Relaxed structures: In0.25Al0.25Ga0.5As0.25P0.75/AlAs on GaP0.6875Sb0.3125(110)

Each layer is strained to the substrate's lattice, and an alloy is one quasirandom cell.

Bulk In0.25Al0.25Ga0.5As0.25P0.75, strained in its (110) plane (4 Al, 4 As, 8 Ga, 4 In and 12 P atoms), relaxed in r2SCAN+rVV10:
32
Lattice="7.9847 0 0 0 11.292 0 0 0 7.8965" pbc="T T T"
As 1.995 4.314 0.88
P 5.993 4.34 0.885
Al 4.03 5.696 0.944
Ga 7.952 5.703 0.937
P 5.899 9.848 0.868
In 0.015 11.242 0.934
Al 3.979 11.206 0.883
P 2.083 9.754 0.969
As 4.023 1.212 2.945
Ga 2.008 8.391 2.94
In 1.98 2.795 2.975
In 6.004 2.892 2.969
P 0.067 6.997 2.954
P 3.921 6.971 2.966
In 5.973 8.469 2.982
P 7.955 1.306 3.054
As 2.003 4.338 5.038
P 5.984 4.364 5.033
Ga 4.023 5.71 4.98
Ga 7.958 5.719 4.983
As 1.989 9.848 4.958
Al 4.026 11.257 5.032
Ga 7.952 11.29 4.999
P 5.997 9.933 5.059
P 7.971 1.517 6.828
P 3.999 1.438 6.916
Ga 2.002 2.784 6.891
Al 5.977 2.876 6.898
P 4.015 7.093 6.904
P 7.966 7.112 6.916
Ga 2.003 8.393 6.932
Ga 5.984 8.451 6.893

Bulk AlAs, strained in its (110) plane (AlAs), relaxed in r2SCAN+rVV10:
{"group": "Imm2", "cell": {"a": 3.992, "b": 4.016, "c": 5.646}, "sites": [["Al", "2a", 0, 0, 0.0003], ["As", "2b", 0, 0.5, 0.2497]]}

A superlattice of the two layers (40 Al, 40 As, 16 Ga, 8 In and 24 P atoms), relaxed in r2SCAN:
128
Lattice="7.9847 0 0 0 11.292 0 0 0 31.856" pbc="T T T"
As 1.993 4.293 0.864
P 5.993 4.329 0.906
P 5.899 9.814 0.86
Al 3.976 11.156 0.941
Al 4.021 5.661 1
Ga 7.958 5.675 0.991
P 2.083 9.724 1.001
In 0.017 11.204 0.97
As 4.026 1.186 2.979
In 1.98 2.76 2.961
In 6.003 2.863 2.98
P 3.922 6.942 3.006
P 0.066 6.968 2.994
Ga 2.008 8.354 2.966
In 5.973 8.438 2.988
P 7.952 1.279 3.078
As 2.003 4.295 5.044
Ga 4.023 5.673 5.013
Ga 7.959 5.682 5.013
As 1.989 9.822 4.976
Ga 7.948 11.261 5.025
P 5.985 4.327 5.054
P 5.994 9.899 5.073
Al 4.026 11.228 5.061
P 4.001 1.405 6.943
P 7.969 1.481 6.862
Ga 2.001 2.749 6.911
Al 5.977 2.842 6.92
P 4.012 7.061 6.933
P 7.967 7.08 6.941
Ga 2.002 8.369 6.949
Ga 5.984 8.422 6.917
As 1.994 4.274 8.809
P 5.992 4.307 8.802
P 5.899 9.817 8.795
Al 3.98 11.177 8.806
Al 4.028 5.66 8.866
Ga 7.952 5.669 8.857
P 2.084 9.727 8.882
In 0.015 11.217 8.877
Ga 2.012 8.356 10.844
As 4.024 1.184 10.867
In 1.982 2.77 10.924
In 6.001 2.866 10.891
P 3.921 6.929 10.889
P 0.068 6.966 10.867
In 5.97 8.435 10.911
P 7.954 1.282 11.004
As 1.992 9.817 12.846
Ga 4.022 5.683 12.915
Ga 7.961 5.694 12.895
Al 4.024 11.222 12.948
Ga 7.957 11.252 12.945
As 1.998 4.304 13.005
P 5.992 4.336 12.958
P 5.995 9.9 12.992
P 4.004 1.433 14.801
P 7.974 1.43 14.821
Al 5.992 2.81 14.79
P 4.01 7.092 14.827
P 7.97 7.083 14.825
Ga 1.992 8.393 14.825
Ga 5.995 8.444 14.847
Ga 1.993 2.753 14.873
Al 3.997 0.053 16.741
Al 4.001 5.683 16.741
Al 7.979 5.678 16.742
Al 7.984 0.047 16.75
As 5.989 4.247 16.777
As 1.999 4.259 16.809
As 1.999 9.913 16.764
As 5.99 9.918 16.804
As 0.004 1.439 18.775
As 3.991 1.436 18.774
Al 1.999 2.861 18.81
Al 5.989 2.855 18.792
As 0.003 7.084 18.763
As 3.992 7.083 18.764
Al 1.998 8.51 18.778
Al 5.989 8.501 18.796
Al 0.002 0.032 20.782
Al 3.993 0.031 20.785
As 1.997 4.27 20.804
As 5.989 4.266 20.793
Al 0.001 5.684 20.782
Al 3.993 5.683 20.78
As 1.997 9.906 20.794
As 5.99 9.909 20.797
As 0 1.441 22.786
As 3.993 1.439 22.795
Al 1.997 2.856 22.798
Al 5.989 2.858 22.8
As 0 7.085 22.795
As 3.994 7.086 22.791
Al 1.997 8.5 22.803
Al 5.989 8.5 22.799
Al 0 0.029 24.787
Al 3.992 0.029 24.803
As 1.997 4.268 24.794
As 5.988 4.265 24.809
Al 0 5.682 24.808
Al 3.992 5.683 24.802
As 1.995 9.905 24.814
As 5.989 9.908 24.799
As 0.001 1.434 26.787
As 3.99 1.435 26.812
Al 5.988 2.849 26.811
Al 1.995 2.851 26.786
As -0.001 7.086 26.822
As 3.991 7.096 26.808
Al 1.994 8.51 26.834
Al 5.989 8.505 26.806
Al 3.994 0.041 28.83
Al 7.979 0.037 28.798
As 2.001 4.265 28.774
As 5.98 4.254 28.819
Al 3.993 5.673 28.803
Al 7.98 5.669 28.829
As 5.986 9.911 28.809
As 1.995 9.911 28.859
As 7.974 1.502 30.752
Al 2.009 2.854 30.765
As 3.996 7.05 30.825
As 7.979 7.089 30.835
Al 5.971 8.479 30.798
As 3.99 1.415 30.87
Al 5.967 2.895 30.862
Al 2.011 8.471 30.86
